Relaxed surfaces of WMg3N4 (Pmc21)

Miller indices refer to the conventional cell with roughly a = 6.7 Å, b = 5.8 Å, c = 10.6 Å. A slab's termination, or an adsorbate's site, needn't be the most stable one. Unless it was free, the lattice is the bulk crystal's, which may come from another functional.

A (110) slab (36 Mg, 48 N and 12 W atoms), relaxed in r2SCAN+rVV10:
96
Lattice="8.8148 0 0 0 10.6795 0 0 0 27.8083" pbc="T T F"
Mg 0.117 8.802 7.445
N 8.724 0.185 7.471
N 2.053 8.742 7.841
Mg 1.855 0.138 7.887
N 3.692 3.307 8.193
Mg 3.884 5.257 8.304
N 5.841 0.633 8.542
Mg 5.531 2.592 8.549
N 5.745 5.913 8.61
Mg 5.703 7.914 8.694
N 7.486 8.715 8.848
W 7.526 10.635 8.839
N 0.843 3.299 9.296
Mg 0.72 5.253 9.409
W 2.562 2.716 9.541
N 2.509 6.18 9.466
W 2.546 8.064 9.492
N 2.601 0.836 9.581
Mg 4.449 0.016 9.927
N 4.276 8.626 9.915
N 6.349 3.431 10.23
W 6.358 5.296 10.243
N 8.178 0.544 10.515
Mg 8.234 2.634 10.596
N 8.092 5.946 10.607
Mg 8.219 8.041 10.659
N 1.395 8.608 10.855
Mg 1.314 0.02 10.996
N 3.174 3.316 11.226
Mg 3.221 5.364 11.345
N 5.204 5.918 11.583
Mg 5.079 2.696 11.743
Mg 5.068 8.031 11.77
N 4.964 0.577 11.879
Mg 6.955 0.014 12.101
N 7.007 8.625 12.243
N 8.761 3.269 12.543
Mg 0.023 5.347 12.49
Mg 1.942 2.706 12.77
Mg 1.917 8.039 12.804
N 2.072 0.591 12.875
N 1.997 5.933 12.916
N 3.796 8.797 13.218
W 3.809 10.66 13.214
Mg 5.732 5.351 13.517
N 5.873 3.289 13.58
N 7.624 0.832 13.885
W 7.616 2.691 13.893
N 7.588 6.171 13.924
W 7.596 8.031 13.915
N 0.525 8.629 14.228
Mg 0.666 0.011 14.292
N 2.601 3.457 14.59
W 2.588 5.32 14.594
N 4.4 0.593 14.892
N 4.326 5.931 14.933
Mg 4.48 2.699 15.004
Mg 4.455 8.045 15.038
Mg 6.375 0.007 15.319
N 6.451 8.609 15.266
N 8.206 3.285 15.566
Mg 8.258 5.354 15.708
N 1.434 5.917 15.929
Mg 1.329 2.691 16.038
Mg 1.319 8.036 16.066
N 1.194 0.578 16.225
Mg 3.177 0.025 16.463
N 3.224 8.655 16.582
Mg 5.083 5.36 16.812
N 5.003 3.269 16.953
Mg 6.993 2.701 17.15
N 7.121 0.606 17.202
Mg 6.979 7.974 17.213
N 7.034 5.884 17.294
N 0.049 8.771 17.578
W 0.04 10.636 17.565
N 2.122 3.286 17.893
Mg 1.949 5.355 17.881
N 3.797 6.176 18.228
N 3.888 0.84 18.342
W 3.852 2.724 18.316
W 3.836 8.056 18.268
Mg 5.677 10.593 18.399
N 5.554 8.639 18.512
N 7.726 3.375 18.96
W 7.687 5.295 18.969
Mg 0.695 2.574 19.114
N 0.653 0.573 19.199
N 0.557 5.973 19.266
Mg 0.866 7.931 19.26
Mg 2.513 10.597 19.505
N 2.706 8.647 19.615
Mg 4.543 5.478 19.922
N 4.344 3.402 19.968
N 6.489 5.525 20.338
Mg 6.281 3.462 20.363

A (102) slab (36 Mg, 48 N and 12 W atoms), relaxed in r2SCAN+rVV10 with the first 36 atoms held:
96
Lattice="5.7448 0 0 0 17.1127 0 0 0 27.2463" pbc="T T F"
Mg 1.914 2.602 11.532
Mg 0.002 6.871 11.542
Mg 3.831 11.158 11.532
Mg 5.743 15.428 11.542
N 1.952 6.4 12.133
N 3.793 14.956 12.133
N 5.736 2.089 12.174
N 0.009 10.645 12.174
Mg 4.827 3.909 12.578
Mg 2.89 8.187 12.588
Mg 0.918 12.465 12.578
Mg 2.855 16.743 12.588
N 2.831 3.655 13.105
N 4.876 7.912 13.133
N 2.914 12.212 13.105
N 0.869 16.469 13.133
W 5.732 0.929 13.627
W 1.95 5.237 13.589
W 0.013 9.485 13.627
W 3.795 13.793 13.589
N 3.958 0.568 14.079
N 0.184 4.857 14.064
N 1.787 9.124 14.079
N 5.56 13.414 14.064
Mg 2.855 2.229 14.663
Mg 4.827 6.516 14.661
Mg 2.89 10.785 14.663
Mg 0.918 15.073 14.661
N 2.831 6.059 15.024
N 2.914 14.615 15.024
N 0.869 1.757 15.051
N 4.876 10.314 15.051
Mg 5.743 3.539 15.715
Mg 1.914 7.826 15.704
Mg 0.002 12.095 15.715
Mg 3.831 16.382 15.704
N 2.107 1.129 7.924
N 3.638 9.685 7.924
Mg 0.139 1.355 7.96
N 0.036 5.269 8.02
Mg 5.606 9.911 7.96
N 5.708 13.826 8.02
Mg 0.915 6.918 8.547
Mg 4.83 15.474 8.547
Mg 2.892 2.847 8.584
Mg 2.853 11.403 8.584
N 4.823 2.624 8.968
N 0.922 11.181 8.968
N 2.811 6.997 9.064
N 2.934 15.554 9.064
W 0.013 4.227 9.444
W 3.701 8.536 9.383
W 5.732 12.783 9.444
W 2.044 17.093 9.383
N 5.599 8.287 9.648
N 0.146 16.843 9.648
N 1.813 3.873 9.925
N 3.932 12.429 9.925
Mg 4.786 1.272 10.548
Mg 2.931 5.524 10.477
Mg 0.959 9.829 10.548
Mg 2.814 14.08 10.477
N 2.81 0.841 10.882
N 4.904 5.112 10.895
N 2.935 9.397 10.882
N 0.841 13.668 10.895
N 3.786 3.097 16.273
N 1.958 11.654 16.273
N 0.1 7.243 16.458
N 5.644 15.8 16.458
Mg 2.895 4.863 16.706
Mg 2.85 13.42 16.706
Mg 0.783 0.532 16.76
Mg 4.962 9.088 16.76
N 2.787 0.403 17.246
N 2.958 8.959 17.246
N 0.856 4.468 17.31
N 4.889 13.024 17.31
W 3.689 1.992 17.781
W 2.056 10.548 17.781
W 0.098 6.061 17.915
W 5.647 14.617 17.915
N 5.395 1.497 18.193
N 0.35 10.053 18.193
N 4.015 5.869 18.368
N 1.73 14.425 18.368
Mg 0.882 2.913 18.632
Mg 2.817 7.539 18.634
Mg 4.863 11.47 18.632
Mg 2.928 16.095 18.634
N 2.804 2.943 19.14
N 2.941 11.499 19.14
N 1.25 6.472 19.306
N 4.495 15.028 19.306
Mg 2.675 4.922 19.503
Mg 3.07 13.479 19.503

A (010) slab (24 Mg, 32 N and 8 W atoms), relaxed in r2SCAN+rVV10:
64
Lattice="6.6857 0 0 0 10.6795 0 0 0 26.2645" pbc="T T F"
N 1.601 5.521 7.368
N 5.084 5.521 7.368
Mg 1.81 3.504 7.474
Mg 4.876 3.504 7.474
Mg 3.343 6.206 8.102
N 3.343 2.662 8.32
N 0 3.348 8.29
W 0 5.283 8.261
N 1.822 8.644 9.501
N 4.864 8.644 9.501
Mg 1.702 10.588 9.69
Mg 4.984 10.588 9.69
N 0 5.914 10.027
W 3.343 2.566 10.2
Mg 0 2.667 10.21
N 3.343 6.191 10.218
Mg 0 7.985 10.209
W 3.343 8.052 10.364
N 0 0.59 10.514
N 3.343 0.736 10.505
N 1.823 3.251 11.026
N 4.862 3.251 11.026
Mg 1.681 5.339 11.046
Mg 5.004 5.339 11.046
N 3.343 8.566 12.191
N 0 8.773 12.274
W 0 10.62 12.307
Mg 3.343 10.604 12.407
Mg 1.676 2.652 13.059
Mg 5.01 2.652 13.059
N 1.523 5.882 13.072
N 5.163 5.882 13.072
N 1.523 0.542 13.193
N 5.163 0.542 13.193
Mg 1.676 7.992 13.205
Mg 5.01 7.992 13.205
Mg 3.343 5.265 13.857
N 0 3.434 13.99
W 0 5.281 13.958
N 3.343 3.226 14.074
Mg 1.681 -0.001 15.218
Mg 5.004 -0.001 15.218
N 1.823 8.591 15.238
N 4.862 8.591 15.238
N 0 5.929 15.751
N 3.343 6.076 15.759
W 3.343 2.712 15.901
N 3.343 0.851 16.047
Mg 0 2.645 16.056
W 3.343 7.906 16.064
Mg 0 8.006 16.054
N 0 0.575 16.237
Mg 1.702 5.248 16.574
Mg 4.984 5.248 16.574
N 1.822 3.304 16.764
N 4.864 3.304 16.764
N 3.343 8.002 17.945
N 0 8.688 17.974
W 0 10.623 18.004
Mg 3.343 0.866 18.162
Mg 1.81 8.844 18.791
Mg 4.876 8.844 18.791
N 1.601 0.181 18.896
N 5.084 0.181 18.896

A (110) slab (60 Mg, 80 N and 20 W atoms), relaxed in r2SCAN+rVV10 with the first 60 atoms held:
160
Lattice="8.8148 0 0 0 10.6795 0 0 0 36.5228" pbc="T T F"
N 0.523 8.633 14.247
Mg 0.659 0.018 14.299
N 2.599 3.456 14.602
W 2.597 5.319 14.604
N 4.392 0.588 14.875
N 4.338 5.928 14.938
Mg 4.484 2.696 14.986
Mg 4.462 8.036 15.012
N 6.441 8.616 15.26
Mg 6.359 0.016 15.356
N 8.205 3.293 15.565
Mg 8.278 5.358 15.691
N 1.447 5.927 15.943
Mg 1.328 2.7 16.081
Mg 1.325 8.04 16.084
N 1.207 0.588 16.223
Mg 3.19 0.018 16.474
N 3.263 8.633 16.601
Mg 5.11 5.356 16.81
N 5.027 3.276 16.906
N 7.13 0.588 17.228
Mg 7.007 2.696 17.153
Mg 6.984 8.036 17.18
N 7.076 5.928 17.29
N 0.054 8.796 17.564
W 0.056 10.658 17.562
N 2.13 3.293 17.919
Mg 1.994 5.358 17.866
N 3.868 0.838 18.254
W 3.871 2.698 18.252
N 3.856 6.178 18.268
W 3.854 8.037 18.271
N 5.594 8.633 18.604
Mg 5.73 0.018 18.657
N 7.67 3.456 18.959
W 7.668 5.319 18.961
N 0.648 0.588 19.232
Mg 0.74 2.696 19.343
N 0.594 5.928 19.295
Mg 0.718 8.036 19.37
N 2.697 8.616 19.617
Mg 2.615 0.016 19.713
N 4.461 3.293 19.922
Mg 4.534 5.358 20.049
N 6.518 5.927 20.3
Mg 6.399 2.7 20.438
Mg 6.396 8.04 20.442
N 6.277 0.588 20.58
Mg 8.261 0.018 20.831
N 8.334 8.633 20.958
Mg 1.366 5.356 21.167
N 1.283 3.276 21.263
Mg 3.263 2.696 21.51
Mg 3.24 8.036 21.537
N 3.386 0.588 21.585
N 3.332 5.928 21.647
N 5.125 8.796 21.921
W 5.127 10.658 21.919
Mg 7.065 5.358 22.223
N 7.201 3.293 22.276
Mg 0.115 8.801 7.446
N 8.723 0.184 7.472
N 2.051 8.739 7.841
Mg 1.854 0.136 7.887
N 3.691 3.307 8.197
Mg 3.884 5.257 8.308
N 5.839 0.632 8.537
Mg 5.531 2.59 8.546
N 5.745 5.915 8.608
Mg 5.701 7.914 8.69
N 7.484 8.715 8.848
W 7.523 10.635 8.839
N 0.842 3.298 9.296
Mg 0.721 5.251 9.407
W 2.56 2.715 9.543
N 2.509 6.179 9.47
W 2.544 8.062 9.493
N 2.598 0.835 9.579
Mg 4.446 0.015 9.922
N 4.274 8.625 9.911
N 6.349 3.432 10.226
W 6.359 5.297 10.241
N 8.172 0.544 10.516
Mg 8.233 2.634 10.596
N 8.093 5.945 10.607
Mg 8.219 8.041 10.657
N 1.393 8.607 10.857
Mg 1.31 0.019 10.995
N 3.17 3.314 11.23
Mg 3.221 5.363 11.35
N 5.205 5.919 11.581
Mg 5.079 2.693 11.736
Mg 5.069 8.032 11.764
N 4.961 0.575 11.872
Mg 6.951 0.018 12.108
N 7.011 8.628 12.244
N 8.762 3.265 12.544
Mg 0.027 5.343 12.488
Mg 1.941 2.702 12.779
Mg 1.911 8.04 12.809
N 2.064 0.586 12.872
N 2.001 5.931 12.928
N 3.792 8.789 13.211
W 3.804 10.656 13.205
Mg 5.738 5.348 13.512
N 5.876 3.29 13.567
N 7.613 0.831 13.899
W 7.616 2.69 13.895
N 7.593 6.178 13.921
W 7.598 8.037 13.916
N 0.131 0.838 22.602
W 0.126 2.698 22.606
N 0.111 6.17 22.623
W 0.108 8.03 22.627
Mg 1.986 0.008 23.011
N 1.848 8.63 22.956
N 3.932 3.449 23.312
W 3.921 5.316 23.318
N 5.724 0.592 23.594
Mg 5.814 2.701 23.714
N 5.66 5.926 23.65
Mg 5.783 8.041 23.743
Mg 7.698 0.003 24.035
N 7.777 8.605 23.979
N 0.713 3.288 24.279
Mg 0.774 5.358 24.415
N 2.764 5.915 24.651
Mg 2.655 2.692 24.758
Mg 2.646 8.033 24.787
N 2.52 0.579 24.942
Mg 4.504 0.023 25.173
N 4.554 8.654 25.292
Mg 6.415 5.359 25.528
N 6.331 3.267 25.666
N 8.446 0.605 25.916
Mg 8.321 2.701 25.866
Mg 8.306 7.973 25.926
N 8.367 5.883 26.007
N 1.376 8.772 26.297
W 1.365 10.636 26.282
N 3.45 3.286 26.611
Mg 3.278 5.355 26.6
N 5.126 6.175 26.943
W 5.18 2.722 27.029
W 5.164 8.055 26.98
N 5.215 0.839 27.052
Mg 7.004 10.591 27.116
N 6.882 8.638 27.227
N 0.241 3.375 27.675
W 0.201 5.295 27.684
Mg 2.024 2.575 27.833
N 1.979 0.575 27.915
N 1.886 5.972 27.986
Mg 2.194 7.93 27.977
Mg 3.84 10.596 28.215
N 4.034 8.647 28.326
Mg 5.871 5.475 28.636
N 5.674 3.399 28.681
Mg 7.61 3.461 29.077
N 7.817 5.524 29.051
